Relaxed structures: Fd-3m Ti2C(100) on Fm-3m Rh(100)

1 cell of Ti2C(100) on 5 of Rh(100), with [01-1] along [01-3]; the film is strained by −1.5% and −1.5% in the plane and +1.6% along its normal. The learned potential PET-MAD placed the film on the substrate, for up to three pairs of terminations. DFT then relaxed up to 6 Å on each side of the interface, with the rest of the substrate held and the rest of the film rigid, and the same atoms of each slab alone.

The interface (12 C, 35 Rh and 24 Ti atoms), relaxed in r2SCAN+rVV10:
71
Lattice="2.6831 5.3662 0 -5.3662 2.6831 0 0 0 38.4" pbc="T T F"
Rh -5.361 2.68 7.086
Rh -2.678 2.68 7.086
Rh 0.005 2.68 7.086
Rh -2.678 5.363 7.086
Rh 0.005 5.363 7.086
Rh -1.34 1.339 8.894
Rh -4.023 4.022 8.894
Rh -1.34 4.022 8.894
Rh 1.343 4.022 8.894
Rh -1.34 6.706 8.894
Rh -5.366 2.683 10.787
Rh -2.683 2.683 10.787
Rh 0.001 2.683 10.787
Rh -2.683 5.366 10.787
Rh 0.001 5.366 10.787
Rh -1.342 1.342 12.682
Rh -4.025 4.025 12.682
Rh -1.342 4.025 12.682
Rh 1.342 4.025 12.682
Rh -1.342 6.708 12.682
Rh -2.688 2.683 14.582
Rh -0.005 2.681 14.555
Rh -2.683 5.365 14.581
Rh 0.004 5.369 14.576
Rh 2.68 5.361 14.575
Rh -1.327 1.363 16.443
Rh 1.322 3.991 16.45
Rh -4.064 4.04 16.451
Rh -1.308 4.013 16.451
Rh -1.351 6.706 16.474
Rh -2.73 2.722 18.299
Rh -2.635 5.316 18.312
Rh 0.032 5.423 18.345
Rh -2.711 7.991 18.366
Rh 0.011 2.701 18.484
C 1.325 5.394 20.274
Ti -2.004 1.966 20.382
Ti -4.577 3.427 20.388
C -0.03 2.685 20.513
Ti -0.784 4.662 20.487
Ti -3.41 6.135 20.462
Ti 1.297 5.388 22.443
Ti 0.011 2.791 22.55
C -0.68 4.756 22.622
C -3.377 6.117 22.619
Ti -2.684 4.135 22.712
Ti -1.38 6.734 22.684
Ti -0.722 4.793 24.728
Ti -3.324 6.096 24.729
C -2.693 4.103 24.812
C -1.355 6.779 24.798
Ti -2.068 2.104 24.876
Ti -4.666 3.405 24.874
Ti -2.716 4.058 26.915
Ti -1.335 6.819 26.915
C -2.027 2.085 26.993
C -4.707 3.424 26.994
Ti -0.033 2.716 27.053
Ti 1.35 5.482 27.053
Ti -1.987 2.066 29.113
Ti -4.751 3.448 29.113
C -0.011 2.761 29.153
Ti -0.659 4.754 29.185
C 1.324 5.432 29.151
Ti -3.397 6.123 29.185
Ti 0.014 2.82 31.227
Ti -2.665 4.168 31.222
Ti 1.294 5.377 31.223
Ti -1.392 6.715 31.214
C -0.691 4.771 31.401
C -3.366 6.108 31.4

The strained slab of Fd-3m Ti2C(100) alone (12 C and 24 Ti atoms), relaxed in r2SCAN+rVV10:
36
Lattice="2.6831 5.3662 0 -5.3662 2.6831 0 0 0 24" pbc="T T F"
C -0.022 2.738 6.459
C 1.329 5.44 6.458
Ti -1.942 2.033 6.66
Ti -4.8 3.461 6.66
Ti -0.621 4.726 6.653
Ti -3.438 6.135 6.653
Ti -0.004 2.774 8.653
C -0.676 4.753 8.729
Ti 1.311 5.403 8.653
C -3.383 6.107 8.729
Ti -2.673 4.144 8.769
Ti -1.387 6.716 8.769
Ti -0.733 4.782 10.823
Ti -3.326 6.079 10.824
C -2.699 4.09 10.892
C -1.36 6.77 10.892
Ti -2.081 2.102 10.976
Ti -4.661 3.392 10.977
Ti -2.719 4.049 13.011
Ti -1.339 6.81 13.011
C -2.031 2.076 13.089
Ti -0.037 2.707 13.148
C -4.71 3.415 13.09
Ti 1.346 5.474 13.149
Ti -1.991 2.057 15.209
C -0.015 2.753 15.249
Ti -4.754 3.44 15.209
C 1.32 5.424 15.247
Ti -0.663 4.746 15.28
Ti -3.401 6.114 15.281
Ti 0.01 2.811 17.323
Ti -2.668 4.159 17.318
Ti 1.29 5.368 17.319
Ti -1.395 6.706 17.31
C -0.695 4.762 17.497
C -3.369 6.099 17.496
